Relaxed surfaces of CaHgAs2Sn2 (P-3m1)

Miller indices refer to the conventional cell with roughly a = 4.1 Å, c = 10.9 Å. A slab's termination, or an adsorbate's site, needn't be the most stable one. Unless it was free, the lattice is the bulk crystal's, which may come from another functional.

A (01-19) slab (20 As, 10 Ca, 10 Hg and 20 Sn atoms), relaxed in r2SCAN+rVV10 with the first 35 atoms held:
60
Lattice="4.1384 0 0 -2.0692 33.9715 0 0 0 29.7928" pbc="T T F"
As 0 11.913 11.859
Sn 0 16.897 12.008
Ca 0 6.806 12.085
Sn 2.069 30.686 12.162
As 0 1.699 12.311
Hg 2.069 25.493 12.647
As 2.069 15.316 12.984
Sn 2.069 20.3 13.133
Ca 2.069 10.209 13.21
Sn 2.069 0.118 13.286
As 2.069 5.102 13.435
Hg 0 28.896 13.772
As 0 18.719 14.108
Ca 0 13.612 14.334
Sn 0 23.703 14.257
Sn 0 3.521 14.411
As 0 8.505 14.56
Hg 2.069 32.299 14.896
As 2.069 22.122 15.233
Sn 2.069 27.106 15.382
Sn 2.069 6.924 15.535
Ca 2.069 17.015 15.459
As 2.069 11.908 15.684
Hg 2.069 1.731 16.021
As 0 25.525 16.358
Sn 0 30.509 16.507
Ca 0 20.418 16.583
Sn 0 10.327 16.66
As 0 15.31 16.809
Hg 0 5.134 17.146
As 2.069 28.928 17.482
Sn 2.069 33.912 17.631
Ca 2.069 23.821 17.708
Sn 2.069 13.73 17.784
As 2.069 18.713 17.933
Sn 0 3.108 7.584
As 2.069 1.618 8.579
Sn 2.069 6.678 8.642
As 0 5.133 9.639
Sn 0 10.083 9.757
Ca 0 0.04 9.869
Hg 2.069 19.365 10.019
As 2.069 8.518 10.759
Ca 2.069 3.409 10.893
Sn 2.069 13.498 10.867
Hg 0 21.941 11.05
As 0 32.222 11.271
As 0 32.377 18.521
Sn 0 17.122 18.932
Ca 0 27.215 18.9
As 0 22.108 19.035
Hg 2.069 9.312 19.137
Hg 0 11.767 19.753
Ca 2.069 30.587 19.924
Sn 2.069 20.542 20.036
As 2.069 25.493 20.155
Hg 2.069 13.745 21.183
Sn 0 23.947 21.152
As 0 29.009 21.212
Sn 2.069 27.519 22.208

A (01-19) slab (30 As, 15 Ca, 15 Hg and 30 Sn atoms), relaxed in r2SCAN+rVV10 with the first 31 atoms held:
90
Lattice="4.1384 0 0 -2.0692 33.9715 0 0 0 35.4156" pbc="T T F"
Hg 2.069 32.299 14.896
As 2.069 22.122 15.233
Sn 2.069 27.106 15.382
Sn 2.069 6.924 15.535
Ca 2.069 17.015 15.459
As 2.069 11.908 15.684
Hg 2.069 1.731 16.021
As 0 25.525 16.358
Sn 0 30.509 16.507
Ca 0 20.418 16.583
Sn 0 10.327 16.66
As 0 15.31 16.809
Hg 0 5.134 17.146
As 2.069 28.928 17.482
Sn 2.069 33.912 17.631
Ca 2.069 23.821 17.708
Sn 2.069 13.73 17.784
As 2.069 18.713 17.933
Hg 2.069 8.537 18.27
As 0 32.331 18.607
Sn 2.069 3.343 18.756
Ca 0 27.224 18.832
Sn 0 17.133 18.909
As 0 22.116 19.058
Hg 0 11.94 19.395
As 0 1.763 19.731
Sn 0 6.746 19.88
Sn 2.069 20.536 20.034
Ca 2.069 30.627 19.957
As 2.069 25.519 20.183
Hg 2.069 15.343 20.519
Sn 0 3.304 7.496
As 2.069 1.805 8.479
Sn 2.069 6.794 8.6
As 0 5.252 9.597
Sn 0 10.161 9.747
Ca 0 0.251 9.752
As 2.069 8.596 10.744
Ca 2.069 3.52 10.846
Sn 2.069 13.537 10.869
As 0 32.383 11.011
Hg 2.069 23.531 11.382
Hg 2.069 28.046 11.569
Hg 0 25.875 11.762
As 0 11.964 11.873
Ca 0 6.868 12.047
Sn 0 16.934 11.989
Sn 2.069 31.068 12.191
As 0 1.796 12.298
As 2.069 15.35 12.982
Sn 2.069 20.326 13.102
Sn 2.069 0.155 13.166
Ca 2.069 10.239 13.19
As 2.069 5.141 13.446
Hg 0 28.987 13.744
As 0 18.738 14.108
Ca 0 13.642 14.319
Sn 0 23.718 14.262
Sn 0 3.556 14.384
As 0 8.515 14.582
As 2.069 5.162 20.833
Sn 2.069 10.098 21.002
Ca 2.069 0.044 21.096
Sn 0 23.921 21.185
As 0 28.909 21.261
As 0 8.531 21.961
Sn 0 13.499 22.134
Ca 0 3.452 22.227
Hg 0 19.124 22.196
Sn 2.069 27.341 22.286
As 2.069 32.308 22.469
As 2.069 11.899 23.046
Sn 2.069 16.754 23.068
Hg 2.069 21.49 23.16
Ca 2.069 6.823 23.372
Sn 0 30.695 23.387
As 2.069 1.734 23.539
As 0 15.345 24.163
Ca 0 10.204 24.526
Sn 0 0.171 24.569
As 0 5.107 24.682
Hg 0 27.287 25.083
Ca 2.069 13.541 25.519
Sn 2.069 3.535 25.669
As 2.069 8.489 25.795
Hg 2.069 29.613 25.885
Hg 0 32.076 26.373
Sn 0 6.953 26.804
As 0 11.996 26.828
Sn 2.069 10.517 27.847

A (01-19) slab (20 As, 10 Ca, 10 Hg and 20 Sn atoms), relaxed in r2SCAN+rVV10 with the first 36 atoms held:
60
Lattice="4.1384 0 0 -2.0692 33.9715 0 0 0 30.2784" pbc="T T F"
Hg 0 15.284 12.008
As 0 5.107 12.345
Sn 0 10.091 12.494
Ca 0 0 12.571
Sn 2.069 23.881 12.647
As 2.069 28.864 12.796
Hg 2.069 18.687 13.133
As 2.069 8.51 13.47
Sn 2.069 13.494 13.618
Ca 2.069 3.403 13.695
Sn 0 27.284 13.772
As 0 32.267 13.921
Hg 0 22.09 14.257
As 0 11.913 14.594
Sn 0 16.897 14.743
Ca 0 6.806 14.82
Sn 2.069 30.686 14.896
As 0 1.699 15.045
Hg 2.069 25.493 15.382
As 2.069 15.316 15.719
Ca 2.069 10.209 15.944
Sn 2.069 20.3 15.868
Sn 2.069 0.118 16.021
As 2.069 5.102 16.17
Hg 0 28.896 16.507
As 0 18.719 16.843
Sn 0 23.703 16.992
Sn 0 3.521 17.146
Ca 0 13.612 17.069
As 0 8.505 17.294
Hg 2.069 32.299 17.631
As 2.069 22.122 17.968
Sn 2.069 27.106 18.117
Ca 2.069 17.015 18.193
Sn 2.069 6.924 18.27
As 2.069 11.908 18.419
Hg 0 2.314 7.171
Sn 2.069 30.269 8.061
Hg 2.069 4.914 8.197
As 0 28.78 9.059
Sn 0 33.836 9.098
Hg 0 8.711 9.487
As 2.069 32.3 10.111
Sn 0 3.27 10.28
Ca 2.069 27.205 10.355
Hg 2.069 11.877 10.558
As 2.069 1.691 11.223
Sn 2.069 6.681 11.348
Ca 0 30.572 11.371
As 0 25.415 11.757
As 0 25.571 19.007
Sn 0 10.326 19.41
Ca 0 20.409 19.382
As 0 15.3 19.517
Ca 2.069 23.781 20.407
Sn 2.069 13.739 20.521
As 2.069 18.684 20.642
Sn 0 17.141 21.638
As 0 22.203 21.697
Sn 2.069 20.714 22.695

A (10-12) slab (10 As, 5 Ca, 5 Hg and 10 Sn atoms), relaxed in r2SCAN+rVV10:
30
Lattice="4.1384 0 0 0 12.8454 0 0 0 34.4968" pbc="T T F"
Sn 2.069 5.084 8.215
As 0 6.319 9.479
Sn 0 3.658 10.521
Ca 2.069 6.96 11.523
Hg 0 10.972 11.829
As 2.069 4.121 12.357
Sn 2.069 1.551 13.398
As 0 7.793 13.426
Hg 2.069 11.174 14.077
Ca 0 4.951 14.378
Sn 2.069 8.219 15.133
As 0 1.999 15.195
Sn 0 12.317 16.341
As 2.069 5.708 16.409
Ca 2.069 2.846 17.248
Hg 0 9.269 17.248
As 2.069 12.829 18.088
Sn 0 6.22 18.156
As 0 3.693 19.302
Sn 2.069 10.318 19.364
Ca 0 0.741 20.119
Hg 2.069 7.363 20.42
Sn 2.069 4.141 21.099
As 0 10.744 21.07
As 2.069 1.571 22.14
Hg 0 7.565 22.668
Ca 2.069 11.577 22.974
Sn 0 2.034 23.975
As 0 12.218 25.017
Sn 2.069 0.608 26.281

A (10-12) slab (14 As, 7 Ca, 7 Hg and 14 Sn atoms), relaxed in r2SCAN+rVV10:
42
Lattice="4.1384 0 0 0 12.8454 0 0 0 40.445" pbc="T T F"
Sn 2.069 5.1 8.204
As 0 6.336 9.473
Sn 0 3.675 10.479
Ca 2.069 6.965 11.51
Hg 0 11.052 11.844
As 2.069 4.121 12.343
Sn 2.069 1.551 13.384
As 0 7.823 13.421
Hg 2.069 11.215 14.108
Ca 0 4.952 14.331
Sn 2.069 8.235 15.124
As 0 1.992 15.195
As 2.069 5.698 16.37
Sn 0 12.331 16.406
Ca 2.069 2.831 17.204
Hg 0 9.293 17.263
Sn 0 6.186 18.113
As 2.069 0.004 18.197
As 0 3.669 19.257
Sn 2.069 10.365 19.407
Ca 0 0.846 20.222
Hg 2.069 7.269 20.222
Sn 2.069 4.173 21.038
As 0 10.868 21.188
As 2.069 1.688 22.248
Sn 0 8.351 22.332
Hg 0 5.244 23.182
Ca 2.069 11.706 23.24
Sn 0 2.206 24.039
As 2.069 8.839 24.075
Sn 2.069 6.303 25.321
As 0 12.545 25.25
Ca 0 9.585 26.114
Hg 2.069 3.323 26.337
As 0 6.714 27.024
Sn 2.069 0.14 27.061
As 2.069 10.416 28.102
Hg 0 3.485 28.601
Ca 2.069 7.572 28.935
Sn 0 10.862 29.966
As 0 8.201 30.972
Sn 2.069 9.437 32.241

A (10-11) slab (10 As, 5 Ca, 5 Hg and 10 Sn atoms), relaxed in r2SCAN+rVV10 with the first 21 atoms held:
30
Lattice="4.1384 0 0 2.0692 11.2459 0 0 0 35.2025" pbc="T T F"
Hg 4.138 2.767 12.506
As 2.069 6.478 12.493
As 4.138 10.303 12.518
Sn 4.138 0.024 14.104
Ca 4.138 7.819 14.204
Sn 2.069 4.368 14.304
Hg 2.069 1.625 15.903
As 4.138 5.336 15.89
As 2.069 9.161 15.915
Sn 4.138 10.128 17.501
Ca 2.069 6.677 17.601
Sn 4.138 3.226 17.701
Hg 4.138 0.483 19.3
As 2.069 4.194 19.287
As 4.138 8.018 19.313
Sn 2.069 8.986 20.898
Ca 4.138 5.535 20.998
Sn 2.069 2.084 21.098
As 4.138 3.051 22.684
As 2.069 6.876 22.71
Hg 4.138 10.587 22.697
Sn 2.069 6.377 8.253
As 4.138 7.933 9.093
Sn 4.138 5.585 10.796
Ca 2.069 9.034 10.932
Ca 2.069 4.285 24.255
Sn 4.138 7.761 24.305
As 4.138 5.54 26.04
Hg 2.069 8.62 26.608
Sn 2.069 5.909 27.759

A (12-36) slab (22 As, 11 Ca, 11 Hg and 22 Sn atoms), relaxed in r2SCAN+rVV10 with the first 28 atoms held:
66
Lattice="10.9492 0 0 -1.5642 13.4046 0 0 0 28.2837" pbc="T T F"
Sn 7.039 7.23 11.819
Ca 6.257 3.285 11.987
Hg 5.475 9.988 11.987
Sn 3.91 12.745 12.156
As 4.693 5.825 12.322
As 3.91 1.567 12.73
Sn 3.128 8.051 12.896
Ca 2.346 4.107 13.065
Hg 1.564 10.809 13.065
Sn 1.564 0.162 13.233
As 0.782 6.647 13.399
As 0 2.388 13.807
Sn -0.782 8.873 13.973
Ca 9.385 4.928 14.142
Hg 8.603 11.63 14.142
Sn 8.603 0.983 14.311
As 7.821 7.468 14.477
As 7.039 3.21 14.884
Sn 6.257 9.694 15.05
Ca 5.475 5.749 15.219
Hg 4.693 12.452 15.219
Sn 4.693 1.805 15.388
As 3.91 8.289 15.554
As 3.128 4.031 15.962
Sn 2.346 10.516 16.128
Ca 1.564 6.571 16.296
Hg 0.782 13.273 16.296
Sn 0.782 2.626 16.465
Sn 0.76 3.293 7.648
Hg -0.528 5.915 7.651
As 9.303 2.359 8.059
Sn 7.805 4.51 8.63
Ca 7.01 0.819 8.94
Hg 5.631 9.09 9.043
As 5.471 3.225 9.151
Sn 3.964 5.423 9.614
As 3.258 12.381 9.596
Hg 2.572 8.367 9.728
Ca 3.223 1.499 9.88
As 1.586 4.104 10.187
Sn 0.973 11.119 10.192
As -0.718 13.231 10.622
Hg 9.348 9.136 10.678
Sn 0.009 6.321 10.756
Ca 10.183 2.411 10.865
As 8.611 4.988 11.278
Sn 7.952 11.927 11.386
As 7.849 0.713 11.727
As -0.033 9.152 16.558
Sn 9.241 11.336 16.893
As 10.183 4.873 16.97
Ca 8.564 7.451 17.394
Hg 9.377 0.695 17.547
Sn 7.857 3.515 17.513
As 6.974 10.017 17.674
As 6.213 5.768 18.134
Sn 5.268 12.11 18.086
Ca 4.592 8.348 18.383
Hg 5.351 1.515 18.482
Sn 3.864 4.395 18.657
As 2.995 10.846 18.696
As 2.344 6.597 19.149
Ca 0.804 8.977 19.338
Sn 0.074 5.198 19.655
As 9.457 7.426 20.155
Sn 7.789 5.47 20.438

A (01-12) slab (10 As, 5 Ca, 5 Hg and 10 Sn atoms), relaxed in r2SCAN+rVV10 with the first 6 atoms held:
30
Lattice="4.1384 0 0 0 12.8454 0 0 0 27.2669" pbc="T T F"
Sn 2.069 10.824 13.458
Ca 2.069 2 13.633
As 0 4.174 13.611
Hg 0 8.423 13.633
As 0 12.671 13.656
Sn 2.069 6.021 13.809
Sn 2.069 6.957 7.408
As 0 0.125 7.691
Hg 0 4.435 7.674
Sn 2.069 1.899 7.796
As 0 8.74 7.754
Ca 2.069 10.925 7.793
Hg 2.069 6.454 10.314
Sn 0 8.874 10.471
Ca 0 0.094 10.634
As 2.069 2.29 10.602
As 2.069 10.698 10.761
Sn 0 4.087 10.872
Sn 0 12.758 16.395
As 2.069 6.148 16.506
Ca 0 3.906 16.633
As 2.069 1.71 16.665
Sn 0 7.971 16.795
Hg 2.069 10.391 16.953
Sn 2.069 2.101 19.471
Ca 2.069 5.92 19.474
As 0 8.106 19.513
As 0 3.875 19.576
Hg 0 12.41 19.593
Sn 2.069 9.888 19.859

A (10-10) slab (10 As, 5 Ca, 5 Hg and 10 Sn atoms), relaxed in r2SCAN+rVV10 with the first 18 atoms held:
30
Lattice="4.1384 0 0 0 10.6595 0 0 0 34.1346" pbc="T T F"
Sn 2.069 3.239 12.289
As 2.069 8.843 12.289
Ca 0 0 13.483
Hg 0 5.33 13.483
As 2.069 1.817 14.678
Sn 2.069 7.42 14.678
Sn 0 3.239 15.873
As 0 8.843 15.873
Ca 2.069 0 17.067
Hg 2.069 5.33 17.067
As 0 1.817 18.262
Sn 0 7.42 18.262
Sn 2.069 3.239 19.457
As 2.069 8.843 19.457
Ca 0 0 20.651
Hg 0 5.33 20.651
As 2.069 1.817 21.846
Sn 2.069 7.42 21.846
Sn 2.069 7.344 7.66
As 0 8.74 8.785
Hg 2.069 5.343 9.905
Ca 2.069 0.04 10.009
As 0 1.866 11.088
Sn 0 7.432 11.184
Sn 0 3.227 22.95
As 0 8.793 23.047
Ca 2.069 10.62 24.125
Hg 2.069 5.316 24.229
As 0 1.919 25.35
Sn 2.069 3.315 26.474

A (20-21) slab (14 As, 7 Ca, 7 Hg and 14 Sn atoms), relaxed in r2SCAN+rVV10 with the first 25 atoms held:
42
Lattice="4.1384 0 0 2.0692 21.6182 0 0 0 31.4097" pbc="T T F"
Ca 2.069 20.43 12.17
As 2.069 7.73 12.458
Sn 4.138 17.037 12.812
Hg 4.138 4.068 13.054
Sn 2.069 12.716 13.297
As 2.069 0.405 13.65
Ca 4.138 9.324 13.938
As 2.069 18.242 14.226
Sn 2.069 5.931 14.579
Hg 4.138 14.58 14.821
Sn 4.138 1.61 15.064
As 2.069 10.917 15.417
Ca 4.138 19.836 15.705
As 4.138 7.136 15.993
Sn 2.069 16.443 16.346
Hg 2.069 3.473 16.588
Sn 4.138 12.122 16.831
As 2.069 21.429 17.184
Ca 2.069 8.729 17.472
As 4.138 17.648 17.76
Sn 4.138 5.337 18.113
Hg 2.069 13.985 18.356
Sn 2.069 1.016 18.598
As 4.138 10.323 18.951
Ca 2.069 19.241 19.239
Sn 2.069 7.06 8.282
As 4.138 8.715 8.895
Sn 2.069 17.448 9.368
Ca 2.069 10.048 10.565
As 4.138 18.703 10.654
Sn 4.138 6.607 10.916
Hg 2.069 15.159 11.315
As 4.138 11.607 11.929
As 2.069 6.462 19.5
Hg 4.138 2.887 20.114
Sn 2.069 11.437 20.386
As 4.138 20.958 20.761
Ca 4.138 7.974 20.851
Sn 4.138 0.579 22.055
As 2.069 9.483 22.423
Hg 4.138 12.608 22.571
Sn 4.138 10.083 24.078
